Relaxed structures: Pbcn W2C(101) on Pbcn Mo2C(101)

1 cell of W2C(101) on 1 of Mo2C(101), with [010] along [010]; the film is strained by +0.3% and −0.3% in the plane and +0.2% along its normal. The learned potential PET-MAD placed the film on the substrate, for up to three pairs of terminations. DFT then relaxed up to 6 Å on each side of the interface, with the rest of the substrate held and the rest of the film rigid, and the same atoms of each slab alone.

The interface (28 C, 28 Mo and 28 W atoms), relaxed in r2SCAN+rVV10:
84
Lattice="6.0462 0 0 0 7.0287 0 0 0 38.4" pbc="T T F"
Mo 3.493 5.167 7.277
C 3.801 1.568 8.068
Mo 2.345 3.003 8.082
C 5.335 5.082 8.086
Mo 5.348 2.973 8.167
Mo 2.413 0.102 8.637
Mo 5.185 0.078 8.652
Mo 0.67 4.881 9.666
Mo 3.791 4.874 9.752
C 2.231 3.448 10.042
C 0.766 6.957 9.953
Mo 0.66 2.024 10.22
Mo 3.759 1.977 10.304
Mo 2.279 6.833 11.441
Mo 5.319 6.814 11.465
C 5.296 1.864 11.763
C 3.766 5.397 11.778
Mo 5.303 3.953 12.03
Mo 2.284 3.93 12.06
Mo 0.737 1.71 13.236
Mo 3.76 1.744 13.199
C 2.284 0.278 13.497
C 0.74 3.792 13.497
Mo 3.773 5.848 13.802
Mo 0.772 5.866 13.802
Mo 5.307 3.647 14.973
Mo 2.284 3.669 14.967
C 3.77 2.21 15.245
C 5.316 5.723 15.258
Mo 2.293 0.75 15.54
Mo 5.304 0.774 15.518
Mo 0.76 5.576 16.723
Mo 3.773 5.605 16.713
C 0.744 0.624 16.992
C 2.299 4.137 17.005
Mo 0.753 2.698 17.285
Mo 3.783 2.676 17.294
Mo 2.279 0.489 18.444
Mo 5.312 0.454 18.476
C 3.758 6.057 18.747
C 5.319 2.537 18.752
W 2.292 4.577 19.046
Mo 5.284 4.627 19.05
W 0.756 2.395 20.227
W 3.769 2.431 20.183
C 2.299 0.967 20.495
C 0.742 4.484 20.5
W 3.764 6.524 20.794
W 0.773 6.566 20.788
W 2.288 4.365 21.939
W 5.298 4.322 21.968
C 3.757 2.897 22.242
C 5.314 6.416 22.238
W 5.306 1.475 22.513
W 2.286 1.436 22.553
W 0.755 6.251 23.712
W 3.772 6.293 23.679
C 0.736 1.314 23.995
C 2.296 4.831 23.996
W 0.752 3.407 24.274
W 3.774 3.364 24.3
W 2.283 1.186 25.435
W 5.309 1.126 25.478
C 5.314 3.227 25.74
C 3.754 6.744 25.739
W 2.284 5.272 26.049
W 5.307 5.331 26.002
W 0.732 3.073 27.23
W 3.768 3.117 27.163
C 2.284 1.668 27.498
C 0.747 5.156 27.508
W 0.773 0.21 27.735
W 3.788 0.21 27.785
W 5.305 4.948 29.035
W 2.303 4.963 29.004
C 5.305 0.054 29.212
C 3.786 3.552 29.347
W 5.299 2.167 29.411
W 2.33 2.071 29.547
W 3.593 6.832 30.447
W 0.757 0.073 30.602
W 0.812 4.106 30.944
C 0.676 2.063 31.002
C 2.143 5.617 31.162

The slab of Pbcn Mo2C(101) alone (14 C and 28 Mo atoms), relaxed in r2SCAN+rVV10:
42
Lattice="6.0462 0 0 0 7.0287 0 0 0 25.6" pbc="T T F"
Mo 3.493 5.167 6.998
C 3.801 1.568 7.789
Mo 2.345 3.003 7.803
C 5.335 5.082 7.807
Mo 5.348 2.973 7.889
Mo 2.413 0.102 8.359
Mo 5.185 0.078 8.373
Mo 0.67 4.881 9.387
Mo 3.791 4.874 9.473
C 0.766 6.957 9.674
C 2.231 3.448 9.763
Mo 0.66 2.024 9.942
Mo 3.759 1.977 10.026
Mo 2.279 6.833 11.162
Mo 5.319 6.814 11.187
C 5.296 1.864 11.485
C 3.766 5.397 11.5
Mo 2.284 3.93 11.782
Mo 5.303 3.953 11.752
Mo 3.76 1.744 12.921
Mo 0.737 1.71 12.958
C 2.284 0.278 13.218
C 0.74 3.792 13.218
Mo 3.768 5.843 13.534
Mo 0.737 5.869 13.494
Mo 5.333 3.63 14.698
Mo 2.32 3.668 14.653
C 3.788 2.199 14.984
C 5.3 5.691 15.01
Mo 5.316 0.75 15.25
Mo 2.254 0.771 15.259
Mo 0.776 5.512 16.486
Mo 3.756 5.526 16.549
C 0.769 0.581 16.716
C 2.274 4.099 16.77
Mo 0.767 2.688 16.931
Mo 3.706 2.627 16.999
Mo 2.443 0.388 17.961
Mo 5.318 0.61 18.06
C 5.349 2.618 18.405
Mo 5.243 4.657 18.361
C 3.925 6.197 18.63

The strained slab of Pbcn W2C(101) alone (14 C and 28 W atoms), relaxed in r2SCAN+rVV10:
42
Lattice="6.0462 0 0 0 7.0287 0 0 0 25.6" pbc="T T F"
W 2.653 4.596 6.936
C 2.227 0.983 7.615
C 0.78 4.56 7.727
W 3.71 2.402 7.761
W 0.745 2.43 7.905
W 0.873 6.587 8.36
W 3.601 6.597 8.394
W 5.369 4.312 9.303
W 2.301 4.346 9.421
C 3.809 2.877 9.73
C 5.291 6.4 9.677
W 5.369 1.48 9.936
W 2.294 1.419 10.019
W 3.799 6.264 11.139
W 0.748 6.249 11.174
C 0.743 1.313 11.455
C 2.291 4.835 11.489
W 0.73 3.411 11.748
W 3.786 3.372 11.767
W 2.278 1.177 12.908
W 5.305 1.117 12.95
C 5.31 3.218 13.213
C 3.75 6.735 13.211
W 2.279 5.263 13.522
W 5.302 5.322 13.474
W 3.763 3.109 14.636
W 0.727 3.064 14.702
C 2.279 1.659 14.97
C 0.743 5.147 14.981
W 0.768 0.201 15.208
W 3.784 0.201 15.258
W 5.301 4.939 16.507
W 2.299 4.955 16.477
C 5.301 0.045 16.684
C 3.781 3.543 16.819
W 5.295 2.159 16.883
W 2.325 2.063 17.019
W 3.588 6.823 17.919
W 0.752 0.064 18.075
W 0.807 4.098 18.416
C 0.672 2.054 18.474
C 2.139 5.608 18.634

The interface (28 C, 28 Mo and 28 W atoms), relaxed in r2SCAN+rVV10:
84
Lattice="6.0462 0 0 0 7.0287 0 0 0 38.4" pbc="T T F"
C 3.876 1.522 7.578
Mo 2.272 2.809 7.723
Mo 5.369 2.997 7.798
C 5.333 5.011 7.852
Mo 5.183 0.011 8.241
Mo 2.405 0.204 8.363
Mo 3.733 4.959 9.264
Mo 0.727 4.918 9.38
C 2.268 3.468 9.596
C 0.727 6.984 9.599
Mo 0.693 2.04 9.836
Mo 3.794 1.981 9.871
Mo 2.279 6.823 11.055
Mo 5.286 6.833 11.091
C 3.767 5.369 11.322
C 5.296 1.877 11.369
Mo 2.281 3.92 11.643
Mo 5.318 3.964 11.616
Mo 0.737 1.71 12.83
Mo 3.76 1.744 12.793
C 2.284 0.278 13.09
C 0.74 3.792 13.09
Mo 3.76 5.84 13.388
Mo 0.737 5.874 13.351
Mo 5.298 3.648 14.55
Mo 2.282 3.677 14.543
C 3.761 2.214 14.839
C 5.309 5.727 14.839
Mo 2.287 0.746 15.131
Mo 5.301 0.778 15.113
Mo 0.747 5.577 16.302
Mo 3.757 5.61 16.29
C 0.737 0.628 16.58
C 2.287 4.139 16.586
Mo 0.744 2.704 16.874
Mo 3.764 2.676 16.883
Mo 2.273 0.5 18.03
Mo 5.312 0.463 18.069
C 5.31 2.546 18.34
C 3.751 6.069 18.329
Mo 2.286 4.59 18.624
Mo 5.277 4.633 18.623
W 0.743 2.403 19.824
W 3.772 2.423 19.783
C 2.287 0.972 20.082
C 0.732 4.487 20.076
W 3.756 6.533 20.375
W 0.765 6.566 20.364
W 2.277 4.368 21.524
W 5.288 4.329 21.552
C 3.749 2.902 21.829
C 5.308 6.42 21.819
W 2.276 1.438 22.144
W 5.295 1.477 22.104
W 0.749 6.246 23.296
W 3.764 6.3 23.267
C 0.728 1.311 23.581
C 2.292 4.827 23.576
W 0.743 3.405 23.863
W 3.761 3.356 23.883
W 2.277 1.196 25.018
W 5.304 1.136 25.061
C 5.309 3.238 25.324
C 3.749 6.755 25.322
W 2.278 5.283 25.633
W 5.301 5.341 25.585
W 0.739 3.067 26.815
W 3.773 3.123 26.767
C 0.738 5.17 27.044
C 2.284 1.678 27.111
W 0.756 0.236 27.333
W 3.764 0.211 27.374
W 2.239 5.047 28.527
W 5.335 5.003 28.575
C 5.309 0.067 28.827
C 3.758 3.586 28.803
W 5.295 2.137 29.063
W 2.308 2.082 29.208
W 3.622 6.826 30.073
W 0.848 0.004 30.191
C 0.702 2.004 30.628
W 0.658 4.026 30.619
W 3.782 4.231 30.701
C 2.14 5.512 30.851

The slab of Pbcn Mo2C(101) alone (14 C and 28 Mo atoms), relaxed in r2SCAN+rVV10:
42
Lattice="6.0462 0 0 0 7.0287 0 0 0 25.6" pbc="T T F"
C 3.876 1.522 7.286
Mo 2.272 2.809 7.43
Mo 5.369 2.997 7.506
C 5.333 5.011 7.56
Mo 5.183 0.011 7.948
Mo 2.405 0.204 8.07
Mo 3.733 4.959 8.972
Mo 0.727 4.918 9.087
C 2.268 3.468 9.304
C 0.727 6.984 9.306
Mo 0.693 2.04 9.543
Mo 3.794 1.981 9.579
Mo 2.279 6.823 10.763
Mo 5.286 6.833 10.799
C 3.767 5.369 11.029
C 5.296 1.877 11.076
Mo 5.318 3.964 11.324
Mo 2.281 3.92 11.351
Mo 0.737 1.71 12.537
Mo 3.76 1.744 12.501
C 2.284 0.278 12.798
C 0.74 3.792 12.798
Mo 3.76 5.84 13.096
Mo 0.737 5.874 13.059
Mo 5.31 3.625 14.252
Mo 2.291 3.686 14.258
C 5.291 5.713 14.526
C 3.765 2.209 14.582
Mo 2.26 0.767 14.844
Mo 5.303 0.76 14.831
Mo 0.695 5.543 16.034
Mo 3.796 5.606 16.057
C 0.735 0.593 16.321
C 2.271 4.131 16.308
Mo 3.722 2.638 16.618
Mo 0.744 2.658 16.565
Mo 2.45 0.363 17.52
Mo 5.214 0.544 17.687
Mo 5.315 4.541 18.033
C 5.343 2.521 18.085
Mo 2.256 4.834 18.166
C 3.909 6.062 18.366

The strained slab of Pbcn W2C(101) alone (14 C and 28 W atoms), relaxed in r2SCAN+rVV10:
42
Lattice="6.0462 0 0 0 7.0287 0 0 0 25.6" pbc="T T F"
C 2.132 0.978 7.186
W 3.785 2.22 7.444
C 0.692 4.534 7.465
W 0.713 2.504 7.553
W 0.839 6.506 7.91
W 3.588 6.679 8.067
W 2.332 4.401 8.929
W 5.303 4.374 9.027
C 3.77 2.903 9.321
C 5.303 6.448 9.274
W 2.25 1.427 9.567
W 5.341 1.499 9.569
W 3.779 6.272 10.741
W 0.742 6.259 10.769
C 2.279 4.823 10.997
C 0.74 1.325 11.068
W 0.734 3.428 11.346
W 3.748 3.356 11.355
W 5.297 1.125 12.535
W 2.271 1.185 12.493
C 5.302 3.226 12.798
C 3.742 6.743 12.796
W 2.272 5.271 13.107
W 5.295 5.33 13.059
W 3.766 3.112 14.241
W 0.733 3.056 14.29
C 0.732 5.159 14.519
C 2.278 1.666 14.585
W 0.75 0.225 14.807
W 3.758 0.2 14.848
W 2.233 5.035 16.002
W 5.328 4.992 16.049
C 5.303 0.056 16.302
C 3.752 3.575 16.278
W 5.288 2.126 16.537
W 2.302 2.07 16.682
W 3.615 6.815 17.548
W 0.841 7.021 17.666
C 0.695 1.992 18.102
W 0.652 4.014 18.093
W 3.776 4.219 18.175
C 2.134 5.501 18.325

The interface (28 C, 28 Mo and 28 W atoms), relaxed in r2SCAN+rVV10:
84
Lattice="6.0462 0 0 0 7.0287 0 0 0 38.4" pbc="T T F"
C 3.904 1.471 7.285
Mo 5.316 2.897 7.455
C 5.364 4.933 7.493
Mo 5.28 6.962 7.829
Mo 2.482 0.191 7.97
Mo 3.721 4.948 8.895
Mo 0.752 4.888 9.021
C 2.249 3.489 9.094
C 0.76 6.982 9.186
Mo 0.732 2.062 9.404
Mo 3.739 2.062 9.401
Mo 2.274 6.817 10.638
Mo 5.285 6.837 10.669
C 5.289 1.879 10.906
C 3.777 5.366 10.919
Mo 2.293 3.913 11.245
Mo 5.344 3.959 11.172
Mo 0.737 1.71 12.406
Mo 3.76 1.744 12.369
C 2.284 0.278 12.667
C 0.74 3.792 12.667
Mo 0.737 5.874 12.927
Mo 3.76 5.84 12.964
Mo 5.3 3.629 14.133
Mo 2.278 3.657 14.122
C 3.763 2.196 14.415
C 5.309 5.712 14.413
Mo 2.285 0.74 14.713
Mo 5.298 0.762 14.693
Mo 0.745 5.567 15.884
Mo 3.762 5.598 15.869
C 0.734 0.615 16.157
C 2.288 4.133 16.161
Mo 0.754 2.694 16.448
Mo 3.765 2.672 16.464
Mo 2.272 0.496 17.608
Mo 5.301 0.461 17.638
C 5.308 2.545 17.909
C 3.749 6.064 17.906
Mo 2.269 4.6 18.201
Mo 5.282 4.628 18.2
W 0.738 2.39 19.393
Mo 3.772 2.409 19.357
C 2.283 0.957 19.655
C 0.726 4.468 19.664
W 0.753 6.554 19.947
W 3.746 6.511 19.953
W 5.284 4.318 21.142
W 2.275 4.354 21.106
C 3.745 2.893 21.41
C 5.302 6.411 21.4
W 2.277 1.426 21.703
W 5.287 1.47 21.68
W 0.752 6.243 22.878
W 3.765 6.289 22.854
C 0.73 1.308 23.15
C 2.289 4.823 23.16
W 0.743 3.397 23.431
W 3.76 3.354 23.465
W 5.278 1.147 24.607
W 2.273 1.185 24.596
C 5.317 3.232 24.91
C 3.757 6.749 24.908
W 2.287 5.277 25.219
W 5.31 5.336 25.171
W 0.749 3.068 26.396
W 3.789 3.124 26.353
C 2.296 1.65 26.631
C 0.746 5.172 26.645
W 0.744 0.239 26.944
W 3.774 0.199 26.98
W 2.279 5.056 28.096
W 5.363 5.022 28.179
C 3.812 3.612 28.393
C 5.286 0.092 28.462
W 2.288 2.163 28.674
W 5.373 2.172 28.743
W 3.618 6.918 29.778
W 0.878 6.96 29.77
C 0.729 1.96 30.33
W 0.68 4.066 30.264
W 3.745 4.077 30.361
C 2.227 5.468 30.38
W 2.58 1.886 31.152

The slab of Pbcn Mo2C(101) alone (14 C and 28 Mo atoms), relaxed in r2SCAN+rVV10:
42
Lattice="6.0462 0 0 0 7.0287 0 0 0 25.6" pbc="T T F"
C 3.904 1.471 6.999
Mo 5.316 2.897 7.169
C 5.364 4.933 7.208
Mo 5.28 6.962 7.543
Mo 2.482 0.191 7.684
Mo 3.721 4.948 8.609
Mo 0.752 4.888 8.735
C 2.249 3.489 8.809
C 0.76 6.982 8.9
Mo 0.732 2.062 9.118
Mo 3.739 2.062 9.115
Mo 2.274 6.817 10.352
Mo 5.285 6.837 10.384
C 5.289 1.879 10.621
C 3.777 5.366 10.634
Mo 5.344 3.959 10.887
Mo 2.293 3.913 10.959
Mo 0.737 1.71 12.12
Mo 3.76 1.744 12.084
C 2.284 0.278 12.381
C 0.74 3.792 12.381
Mo 0.737 5.874 12.642
Mo 3.76 5.84 12.679
Mo 2.272 3.648 13.839
Mo 5.322 3.612 13.849
C 3.764 2.179 14.105
C 5.3 5.703 14.137
Mo 2.252 0.751 14.444
Mo 5.306 0.757 14.441
Mo 3.757 5.604 15.589
Mo 0.676 5.539 15.668
C 0.765 0.612 15.928
C 2.236 4.141 15.864
Mo 3.745 2.675 16.159
Mo 0.685 2.688 16.29
Mo 2.464 0.433 17.184
Mo 5.172 0.454 17.238
Mo 5.315 4.595 17.681
C 5.248 2.48 17.841
Mo 2.351 4.591 17.827
C 3.825 6.019 17.941
Mo 3.373 2.424 18.647

The strained slab of Pbcn W2C(101) alone (14 C and 28 W atoms), relaxed in r2SCAN+rVV10:
42
Lattice="6.0462 0 0 0 7.0287 0 0 0 25.6" pbc="T T F"
C 2.148 0.841 6.942
W 0.805 2.353 7.22
C 0.698 4.393 7.165
W 0.754 6.418 7.558
W 3.621 6.639 7.658
W 2.337 4.394 8.592
W 5.275 4.326 8.664
C 3.77 2.92 8.816
C 5.293 6.434 8.913
W 2.288 1.499 9.084
W 5.27 1.514 9.114
W 3.797 6.253 10.347
W 0.746 6.254 10.366
C 0.739 1.325 10.599
C 2.271 4.816 10.621
W 0.712 3.401 10.897
W 3.736 3.355 10.963
W 5.305 1.13 12.114
W 2.283 1.183 12.061
C 5.312 3.218 12.389
C 3.752 6.735 12.388
W 2.282 5.263 12.698
W 5.305 5.322 12.65
W 3.785 3.11 13.832
W 0.744 3.055 13.875
C 2.291 1.636 14.11
C 0.742 5.159 14.124
W 0.74 0.225 14.423
W 3.77 0.185 14.459
W 2.275 5.043 15.575
W 5.358 5.008 15.659
C 5.282 0.078 15.941
C 3.808 3.599 15.872
W 2.283 2.149 16.153
W 5.368 2.159 16.222
W 0.874 6.946 17.249
W 3.614 6.904 17.257
W 0.675 4.053 17.743
C 0.725 1.946 17.81
W 3.74 4.064 17.841
C 2.222 5.455 17.859
W 2.575 1.872 18.632
